Relaxed structures: amorphous Y0.8Hf0.2O0.97N0.42 on 4H-SiC

The learned potential PET-MAD made the insulator by melting and quenching. DFT then relaxed each cell, the stacks only partly.

A periodic stack with two interfaces, and hydrogen caps where the channel is cut (C120H24Hf8N20O46Si120Y32), relaxed in r2SCAN:
370
Lattice="9.2284 5.328 0 -9.2284 5.328 0 0 0 45.1416" pbc="T T T"
Si -6.087 5.345 0.022
Si 3.094 5.397 -0.002
Si 0.014 5.337 0.472
C -3.066 1.807 0.58
C -0.026 1.787 0.556
C 3.072 1.808 0.635
C -4.578 4.444 0.645
C 1.564 4.434 0.617
C -7.683 4.461 0.554
C 4.623 4.513 0.628
C -0.006 7.132 0.641
C -3.106 7.163 0.627
C 3.067 7.153 0.604
C -1.508 9.783 0.561
C -1.55 4.487 0.676
Si -3.074 1.777 2.473
Si -0.008 1.762 2.465
Si 3.074 1.776 2.505
Si -7.689 4.445 2.468
Si -4.608 4.437 2.504
Si 7.696 4.448 2.469
Si 4.623 4.458 2.502
Si -3.09 7.117 2.504
Si 3.085 7.121 2.493
Si -1.551 4.439 2.569
Si 1.551 4.428 2.559
Si -0.003 7.118 2.567
C -1.538 0.888 3.142
C 1.538 0.888 3.142
C -6.152 3.552 3.142
C -3.076 3.552 3.142
C 0 3.552 3.142
C 3.076 3.552 3.142
C 6.152 3.552 3.142
C -4.614 6.216 3.142
C -1.538 6.216 3.142
C 1.538 6.216 3.142
C 4.614 6.216 3.142
C 0 8.88 3.142
Si -1.538 0.888 5.036
Si 1.538 0.888 5.036
Si -6.152 3.552 5.036
Si -3.076 3.552 5.036
Si 0 3.552 5.036
Si 3.076 3.552 5.036
Si 6.152 3.552 5.036
Si -4.614 6.216 5.036
Si -1.538 6.216 5.036
Si 1.538 6.216 5.036
Si 4.614 6.216 5.036
Si 0 8.88 5.036
C -3.076 1.776 5.666
C 0 1.776 5.666
C 3.076 1.776 5.666
C -7.69 4.44 5.666
C -4.614 4.44 5.666
C -1.538 4.44 5.666
C 1.538 4.44 5.666
C 4.614 4.44 5.666
C 7.69 4.44 5.666
C -3.076 7.104 5.666
C 0 7.104 5.666
C 3.076 7.104 5.666
Si -3.076 1.776 7.554
Si 0 1.776 7.554
Si 3.076 1.776 7.554
Si -7.69 4.44 7.554
Si -4.614 4.44 7.554
Si -1.538 4.44 7.554
Si 1.538 4.44 7.554
Si 4.614 4.44 7.554
Si 7.69 4.44 7.554
Si -3.076 7.104 7.554
Si 0 7.104 7.554
Si 3.076 7.104 7.554
C 0 0 8.178
C -4.614 2.664 8.178
C -1.538 2.664 8.178
C 1.538 2.664 8.178
C 4.614 2.664 8.178
C -6.152 5.328 8.178
C -3.076 5.328 8.178
C 0 5.328 8.178
C 3.076 5.328 8.178
C 6.152 5.328 8.178
C -1.538 7.992 8.178
C 1.538 7.992 8.178
Si 0 0 10.071
Si -4.614 2.664 10.071
Si -1.538 2.664 10.071
Si 1.538 2.664 10.071
Si 4.614 2.664 10.071
Si -6.152 5.328 10.071
Si -3.076 5.328 10.071
Si 0 5.328 10.071
Si 3.076 5.328 10.071
Si 6.152 5.328 10.071
Si -1.538 7.992 10.071
Si 1.538 7.992 10.071
C -3.076 1.776 10.702
C 0 1.776 10.702
C 3.076 1.776 10.702
C -7.69 4.44 10.702
C -4.614 4.44 10.702
C -1.538 4.44 10.702
C 1.538 4.44 10.702
C 4.614 4.44 10.702
C 7.69 4.44 10.702
C -3.076 7.104 10.702
C 0 7.104 10.702
C 3.076 7.104 10.702
H -3.076 1.776 11.772
H 0 1.776 11.772
H 3.076 1.776 11.772
H -7.69 4.44 11.772
H -4.614 4.44 11.772
H -1.538 4.44 11.772
H 1.538 4.44 11.772
H 4.614 4.44 11.772
H 7.69 4.44 11.772
H -3.076 7.104 11.772
H 0 7.104 11.772
H 3.076 7.104 11.772
H -3.076 1.776 15.632
H 0 1.776 15.632
H 3.076 1.776 15.632
H -7.69 4.44 15.632
H -4.614 4.44 15.632
H -1.538 4.44 15.632
H 1.538 4.44 15.632
H 4.614 4.44 15.632
H 7.69 4.44 15.632
H -3.076 7.104 15.632
H 0 7.104 15.632
H 3.076 7.104 15.632
C -3.076 1.776 16.702
C 0 1.776 16.702
C 3.076 1.776 16.702
C -7.69 4.44 16.702
C -4.614 4.44 16.702
C -1.538 4.44 16.702
C 1.538 4.44 16.702
C 4.614 4.44 16.702
C 7.69 4.44 16.702
C -3.076 7.104 16.702
C 0 7.104 16.702
C 3.076 7.104 16.702
Si 0 0 17.333
Si -4.614 2.664 17.333
Si -1.538 2.664 17.333
Si 1.538 2.664 17.333
Si 4.614 2.664 17.333
Si -6.152 5.328 17.333
Si -3.076 5.328 17.333
Si 0 5.328 17.333
Si 3.076 5.328 17.333
Si 6.152 5.328 17.333
Si -1.538 7.992 17.333
Si 1.538 7.992 17.333
C 0 0 19.227
C -4.614 2.664 19.227
C -1.538 2.664 19.227
C 1.538 2.664 19.227
C 4.614 2.664 19.227
C -6.152 5.328 19.227
C -3.076 5.328 19.227
C 0 5.328 19.227
C 3.076 5.328 19.227
C 6.152 5.328 19.227
C -1.538 7.992 19.227
C 1.538 7.992 19.227
Si -3.076 1.776 19.85
Si 0 1.776 19.85
Si 3.076 1.776 19.85
Si -7.69 4.44 19.85
Si -4.614 4.44 19.85
Si -1.538 4.44 19.85
Si 1.538 4.44 19.85
Si 4.614 4.44 19.85
Si 7.69 4.44 19.85
Si -3.076 7.104 19.85
Si 0 7.104 19.85
Si 3.076 7.104 19.85
C -3.076 1.776 21.738
C 0 1.776 21.738
C 3.076 1.776 21.738
C -7.69 4.44 21.738
C -4.614 4.44 21.738
C -1.538 4.44 21.738
C 1.538 4.44 21.738
C 4.614 4.44 21.738
C 7.69 4.44 21.738
C -3.076 7.104 21.738
C 0 7.104 21.738
C 3.076 7.104 21.738
Si -1.538 0.888 22.369
Si 1.538 0.888 22.369
Si -6.152 3.552 22.369
Si -3.076 3.552 22.369
Si 0 3.552 22.369
Si 3.076 3.552 22.369
Si 6.152 3.552 22.369
Si -4.614 6.216 22.369
Si -1.538 6.216 22.369
Si 1.538 6.216 22.369
Si 4.614 6.216 22.369
Si 0 8.88 22.369
C -1.538 0.888 24.262
C 1.538 0.888 24.262
C -6.152 3.552 24.262
C -3.076 3.552 24.262
C 0 3.552 24.262
C 3.076 3.552 24.262
C 6.152 3.552 24.262
C -4.614 6.216 24.262
C -1.538 6.216 24.262
C 1.538 6.216 24.262
C 4.614 6.216 24.262
C 0 8.88 24.262
Si -3.082 1.78 24.843
Si 0.01 1.77 24.929
Si -7.684 4.445 24.878
Si -4.621 4.442 24.879
Si -1.542 4.418 24.877
Si 1.54 4.431 24.922
Si 4.603 4.428 24.898
Si -3.082 7.101 24.927
Si 0.001 7.087 24.884
Si 3.074 7.093 24.887
Si -1.528 9.759 24.874
Si -6.146 7.102 24.952
C -1.571 4.348 26.733
C -4.625 4.437 26.74
C 3.081 7.067 26.747
C 6.117 7.075 26.721
C 1.543 9.746 26.738
C 0.006 1.722 26.826
C 1.539 4.39 26.816
C 0.017 7.042 26.761
C -3.071 7.085 26.838
C -1.519 9.718 26.846
C 4.594 4.394 26.914
C -6.143 7.09 26.882
Si 6.151 5.306 27.067
Si -0.049 5.221 27.319
Si -3.068 5.276 27.345
Si 1.565 7.975 27.312
Si -6.164 5.288 27.409
Si 4.581 8.004 27.369
Si -1.571 2.548 27.466
Si 1.517 2.619 27.545
Si 3.027 5.333 27.539
Si -1.489 7.893 27.455
Si 0.052 10.605 27.467
Si -4.597 7.931 27.656
O -0.224 5.098 28.946
O 1.609 8.034 28.933
O -4.655 2.778 28.963
O -3.046 5.244 28.982
N -1.759 2.315 29.121
O -6.189 5.21 29.065
O -1.31 7.827 29.079
O 0.161 10.424 29.093
O 1.485 2.608 29.182
N 2.979 5.403 29.256
N -4.532 7.926 29.439
Y 0.952 6.384 30.092
Y -1.643 4.087 30.309
Y -4.573 5.755 30.319
Y 4.662 6.524 30.336
Y -2.629 8.663 30.497
Y -0.72 1.059 30.615
Y 2.795 3.616 30.644
Y 1.785 9.387 30.605
O 6.552 5.442 31.045
O 3.413 7.883 31.564
O 1.196 4.968 31.742
O 0.746 7.725 31.825
O -0.858 2.771 31.859
N -3.217 4.608 31.94
O 4.003 4.964 32.017
O -5.902 5.112 32.126
N -8.769 5.093 32.252
N -2.298 8.126 32.645
Hf -4.599 3.554 32.998
Y 2.453 6.408 33.055
N 2.24 2.454 33.176
Y 0.368 3.647 33.29
Y 5.863 5.226 33.28
Hf -0.401 8.775 33.309
Hf -7.269 5.812 33.353
Y -3.004 6.19 33.557
N 4.682 7.048 33.915
O 1.958 4.867 34.641
N 7.811 4.672 34.704
O 0.675 7.627 34.68
O -4.151 4.519 34.757
Hf 3.17 3.201 34.893
O -4.482 7.168 34.919
O -7.109 4.984 35.142
O 4.833 4.422 35.156
O -0.556 3.422 35.267
O -1.738 6.168 35.33
Y -2.681 8.353 35.707
Y -0.875 1.166 36.025
Y -2.476 4.007 36.127
Y 0.442 5.709 36.108
Y 4.459 6.402 36.181
O 2.414 2.228 36.397
Y -5.385 5.716 36.52
Y 1.207 8.912 36.592
N -2.792 1.833 36.932
O 2.307 6.749 36.904
O -6.207 3.992 37.622
N -0.138 10.486 37.665
O -3.007 8.123 37.794
O -3.381 4.805 37.934
O 4.596 5.18 38.124
O -0.543 2.889 38.299
N -0.25 5.863 38.258
Y 1.182 1.569 38.575
Y 6.941 4.901 38.641
O -5.788 6.375 38.646
O 2.127 3.936 38.901
Y 2.783 6.122 38.999
Y -2.723 2.805 39.088
Y 4.211 3.145 39.137
Y -2.216 6.455 39.074
Hf -5.669 4.406 39.568
Hf 0.229 4.38 39.6
O 4.239 7.855 39.826
N 6.942 6.364 40.445
N 6.195 3.589 40.477
O 0.919 2.248 40.705
O -1.548 4.018 40.766
O -4.119 5.105 40.807
N 1.964 9.431 40.798
O 3.875 5.383 40.93
O 3.647 2.249 41.096
N 1.121 5.521 41.141
O -1.464 6.852 41.096
Hf 5.742 5.213 41.557
Y -0.769 1.762 41.986
Y 2.539 3.902 42.023
Y -7.045 6.031 42.036
Y 2.935 7.274 42.048
Y -0.138 8.791 41.956
Y -3.605 7.168 42.057
Hf -3.303 3.862 42.345
Y -0.656 5.564 42.516
N -9.121 5.328 43.178
N -4.629 2.688 43.31
N -1.605 3.133 43.401
N -2.979 5.461 43.437
O 1.494 2.619 43.473
O 4.509 2.954 43.526
O 6.302 5.358 43.459
O 2.966 5.466 43.526
O -1.479 7.838 43.495
O 1.313 7.857 43.454
O -5.88 5.387 43.577
Si 0.022 0.015 44.923
Si -4.605 2.688 45.034
Si 1.521 2.63 45.114
Si -1.552 2.741 45.062
Si 4.58 2.756 45.136
Si -3.092 5.401 45.133
Si 6.187 5.362 45.089
Si -1.571 8.009 45.12
Si 1.528 8.011 45.099

A periodic stack with two interfaces, and hydrogen caps where the channel is cut (C120H24Hf8N20O46Si120Y32), relaxed in r2SCAN:
370
Lattice="9.2284 5.328 0 -9.2284 5.328 0 0 0 46.4404" pbc="T T T"
Si 1.493 7.989 0.028
Si 3.087 5.358 0.338
Si -0.002 10.643 0.4
C -1.519 4.413 0.477
C -4.645 4.454 0.518
C -3.093 7.108 0.539
C 0.049 1.786 0.617
C 3.081 1.791 0.617
C 4.62 4.439 0.615
C 1.536 4.473 0.631
C 3.059 7.133 0.639
C 6.131 7.097 0.606
C 7.673 4.443 0.663
C -0.023 7.121 0.653
C 1.541 9.757 0.671
Si -4.61 4.448 2.437
Si -1.545 4.437 2.424
Si -3.083 7.09 2.45
Si -3.082 1.785 2.485
Si 0.011 1.783 2.543
Si 1.533 4.443 2.543
Si 4.619 4.437 2.536
Si -6.141 7.101 2.495
Si -0.012 7.1 2.516
Si 3.075 7.113 2.543
Si 7.682 4.437 2.56
Si 1.545 9.763 2.563
C -1.538 0.888 3.142
C 1.538 0.888 3.142
C -6.152 3.552 3.142
C -3.076 3.552 3.142
C 0 3.552 3.142
C 3.076 3.552 3.142
C 6.152 3.552 3.142
C -4.614 6.216 3.142
C -1.538 6.216 3.142
C 1.538 6.216 3.142
C 4.614 6.216 3.142
C 0 8.88 3.142
Si -1.538 0.888 5.036
Si 1.538 0.888 5.036
Si -6.152 3.552 5.036
Si -3.076 3.552 5.036
Si 0 3.552 5.036
Si 3.076 3.552 5.036
Si 6.152 3.552 5.036
Si -4.614 6.216 5.036
Si -1.538 6.216 5.036
Si 1.538 6.216 5.036
Si 4.614 6.216 5.036
Si 0 8.88 5.036
C -3.076 1.776 5.666
C 0 1.776 5.666
C 3.076 1.776 5.666
C -7.69 4.44 5.666
C -4.614 4.44 5.666
C -1.538 4.44 5.666
C 1.538 4.44 5.666
C 4.614 4.44 5.666
C 7.69 4.44 5.666
C -3.076 7.104 5.666
C 0 7.104 5.666
C 3.076 7.104 5.666
Si -3.076 1.776 7.554
Si 0 1.776 7.554
Si 3.076 1.776 7.554
Si -7.69 4.44 7.554
Si -4.614 4.44 7.554
Si -1.538 4.44 7.554
Si 1.538 4.44 7.554
Si 4.614 4.44 7.554
Si 7.69 4.44 7.554
Si -3.076 7.104 7.554
Si 0 7.104 7.554
Si 3.076 7.104 7.554
C 0 0 8.178
C -4.614 2.664 8.178
C -1.538 2.664 8.178
C 1.538 2.664 8.178
C 4.614 2.664 8.178
C -6.152 5.328 8.178
C -3.076 5.328 8.178
C 0 5.328 8.178
C 3.076 5.328 8.178
C 6.152 5.328 8.178
C -1.538 7.992 8.178
C 1.538 7.992 8.178
Si 0 0 10.071
Si -4.614 2.664 10.071
Si -1.538 2.664 10.071
Si 1.538 2.664 10.071
Si 4.614 2.664 10.071
Si -6.152 5.328 10.071
Si -3.076 5.328 10.071
Si 0 5.328 10.071
Si 3.076 5.328 10.071
Si 6.152 5.328 10.071
Si -1.538 7.992 10.071
Si 1.538 7.992 10.071
C -3.076 1.776 10.702
C 0 1.776 10.702
C 3.076 1.776 10.702
C -7.69 4.44 10.702
C -4.614 4.44 10.702
C -1.538 4.44 10.702
C 1.538 4.44 10.702
C 4.614 4.44 10.702
C 7.69 4.44 10.702
C -3.076 7.104 10.702
C 0 7.104 10.702
C 3.076 7.104 10.702
H -3.076 1.776 11.772
H 0 1.776 11.772
H 3.076 1.776 11.772
H -7.69 4.44 11.772
H -4.614 4.44 11.772
H -1.538 4.44 11.772
H 1.538 4.44 11.772
H 4.614 4.44 11.772
H 7.69 4.44 11.772
H -3.076 7.104 11.772
H 0 7.104 11.772
H 3.076 7.104 11.772
H -3.076 1.776 15.632
H 0 1.776 15.632
H 3.076 1.776 15.632
H -7.69 4.44 15.632
H -4.614 4.44 15.632
H -1.538 4.44 15.632
H 1.538 4.44 15.632
H 4.614 4.44 15.632
H 7.69 4.44 15.632
H -3.076 7.104 15.632
H 0 7.104 15.632
H 3.076 7.104 15.632
C -3.076 1.776 16.702
C 0 1.776 16.702
C 3.076 1.776 16.702
C -7.69 4.44 16.702
C -4.614 4.44 16.702
C -1.538 4.44 16.702
C 1.538 4.44 16.702
C 4.614 4.44 16.702
C 7.69 4.44 16.702
C -3.076 7.104 16.702
C 0 7.104 16.702
C 3.076 7.104 16.702
Si 0 0 17.333
Si -4.614 2.664 17.333
Si -1.538 2.664 17.333
Si 1.538 2.664 17.333
Si 4.614 2.664 17.333
Si -6.152 5.328 17.333
Si -3.076 5.328 17.333
Si 0 5.328 17.333
Si 3.076 5.328 17.333
Si 6.152 5.328 17.333
Si -1.538 7.992 17.333
Si 1.538 7.992 17.333
C 0 0 19.227
C -4.614 2.664 19.227
C -1.538 2.664 19.227
C 1.538 2.664 19.227
C 4.614 2.664 19.227
C -6.152 5.328 19.227
C -3.076 5.328 19.227
C 0 5.328 19.227
C 3.076 5.328 19.227
C 6.152 5.328 19.227
C -1.538 7.992 19.227
C 1.538 7.992 19.227
Si -3.076 1.776 19.85
Si 0 1.776 19.85
Si 3.076 1.776 19.85
Si -7.69 4.44 19.85
Si -4.614 4.44 19.85
Si -1.538 4.44 19.85
Si 1.538 4.44 19.85
Si 4.614 4.44 19.85
Si 7.69 4.44 19.85
Si -3.076 7.104 19.85
Si 0 7.104 19.85
Si 3.076 7.104 19.85
C -3.076 1.776 21.738
C 0 1.776 21.738
C 3.076 1.776 21.738
C -7.69 4.44 21.738
C -4.614 4.44 21.738
C -1.538 4.44 21.738
C 1.538 4.44 21.738
C 4.614 4.44 21.738
C 7.69 4.44 21.738
C -3.076 7.104 21.738
C 0 7.104 21.738
C 3.076 7.104 21.738
Si -1.538 0.888 22.369
Si 1.538 0.888 22.369
Si -6.152 3.552 22.369
Si -3.076 3.552 22.369
Si 0 3.552 22.369
Si 3.076 3.552 22.369
Si 6.152 3.552 22.369
Si -4.614 6.216 22.369
Si -1.538 6.216 22.369
Si 1.538 6.216 22.369
Si 4.614 6.216 22.369
Si 0 8.88 22.369
C -1.538 0.888 24.262
C 1.538 0.888 24.262
C -6.152 3.552 24.262
C -3.076 3.552 24.262
C 0 3.552 24.262
C 3.076 3.552 24.262
C 6.152 3.552 24.262
C -4.614 6.216 24.262
C -1.538 6.216 24.262
C 1.538 6.216 24.262
C 4.614 6.216 24.262
C 0 8.88 24.262
Si 6.141 7.104 24.848
Si 0.007 1.76 24.867
Si -4.624 4.446 24.943
Si -1.551 4.449 24.872
Si 1.545 4.439 24.897
Si 4.612 4.441 24.883
Si -6.137 7.101 24.911
Si -3.083 7.1 24.888
Si 0.018 7.098 24.9
Si 3.081 7.109 24.949
Si -1.538 9.762 24.903
Si 1.536 9.763 24.95
C -3.082 1.786 26.733
C 4.607 4.462 26.739
C -3.07 7.106 26.745
C 0.008 1.744 26.802
C -1.568 4.45 26.828
C 1.539 4.408 26.774
C -4.627 4.457 26.837
C -6.112 7.098 26.799
C 0.034 7.069 26.779
C -1.552 9.754 26.791
C 3.105 7.101 26.865
C 1.52 9.769 26.881
Si -1.538 2.65 27.028
Si -1.521 7.944 27.323
Si 1.577 2.629 27.404
Si 4.663 2.717 27.381
Si 0.018 5.284 27.396
Si 3.076 5.291 27.444
Si 6.125 5.352 27.374
Si -6.157 5.335 27.511
Si 9.174 5.296 27.529
Si -3.136 5.394 27.547
Si 1.559 7.968 27.538
Si -4.565 2.705 27.557
O 1.581 2.478 28.997
O 4.838 2.867 29.007
O -0.035 5.182 29.043
O 6.079 5.499 28.969
O -1.432 7.833 28.953
O 3.005 5.154 29.071
N -4.327 2.712 29.227
O 9.034 5.277 29.173
O -6.211 5.406 29.178
N -3.157 5.545 29.241
N 1.534 7.894 29.269
Y 6.825 4.023 30.217
Hf -0.086 6.882 30.243
Y -2.677 3.72 30.288
Y -4.673 6.646 30.345
Y 3.407 6.88 30.334
Y 1.396 3.863 30.52
Y 1.417 9.785 30.495
O 1.541 5.961 31.193
N -0.65 3.06 31.318
O -0.476 8.631 31.285
O -3.525 8.057 31.737
O -0.879 6.057 32.012
Hf -0.914 1.281 32.074
O 6.72 5.379 32.085
O 2.829 3.075 32.168
O -3.342 3.986 32.391
N 2.541 8.711 32.421
O -8.312 5.829 32.505
O 3.872 6.227 32.814
Y 4.622 4.16 33.031
Y -1.76 7.746 33.117
Y 1.584 6.497 33.25
Y -1.299 4.392 33.375
Y -4.866 2.996 33.488
O -1.124 2.018 33.899
Y 1.566 2.426 33.866
Hf 1.536 9.733 33.981
O 0.894 4.473 34.088
N -0.046 8.595 34.314
O 6.146 3.796 34.641
O -1.778 6.178 34.643
Y 7.873 5.301 34.924
O -5.881 4.237 35.203
O 2.206 6.641 35.405
N 3.17 2.721 35.547
N -8.204 5.838 35.474
Y -0.234 7.036 36.069
Y 1.963 4.628 36.311
Hf -6.267 6.097 36.331
Y -3.589 8.209 36.694
O -0.097 4.956 36.818
N 7.543 5.334 37.04
Y 3.118 7.839 37.159
O 1.026 8.491 37.189
O -4.432 6.311 37.262
O -1.802 7.181 37.642
O -3.797 2.955 37.651
Hf 0.367 10.264 37.681
O 2.815 5.77 37.938
Y -1.868 4.91 38.029
Hf 6.648 6.788 38.184
N -7.022 5.784 38.297
O 5.251 3.205 38.99
N -1.273 2.644 39.12
Y -5.142 6.669 39.359
O 3.017 8.098 39.399
N -0.239 9.538 39.53
O -3.434 5.429 39.806
N -0.398 5.566 39.924
Y 1.844 6.143 39.899
N 5.716 6.298 39.944
Y -1.67 7.664 39.882
Y -4.127 3.254 40.119
Hf 4.91 4.564 40.526
Y 1.761 9.455 40.588
O 2.869 4.465 40.733
Hf -0.685 3.682 40.751
Y 8.126 5.615 40.895
O 6.733 4.028 41.283
O -5.454 4.498 41.6
O -4.826 7.569 41.774
N -2.457 3.526 41.908
O 1.785 7.559 41.864
N 0.577 2.758 42.139
O -1.842 7.021 42.217
Y -3.59 5.632 42.285
N 0.336 10.014 42.485
O 4.667 4.992 42.609
Y 2.826 3.475 42.736
Y 0.025 7.666 43.195
Y 5.862 6.847 43.418
Y -3.132 8.683 43.369
Y -6.283 3.638 43.51
Y 0.542 1.194 43.758
Y -1.222 4.162 43.788
N -3.081 5.288 44.484
N 4.439 7.819 44.641
N -1.421 2.173 44.672
O 4.455 2.808 44.726
O 0.187 5.568 44.75
O 1.644 2.87 44.8
O 6.207 5.164 44.816
O -6.589 5.425 44.776
O -1.476 8.167 44.813
O 1.466 8.071 44.864
Si -3.101 5.323 46.164
Si -1.541 2.551 46.33
Si 4.585 2.662 46.336
Si 4.599 7.989 46.308
Si 1.607 2.719 46.409
Si 6.158 5.336 46.418
Si -6.201 5.371 46.37
Si 0.023 5.399 46.366
Si -1.545 7.995 46.415
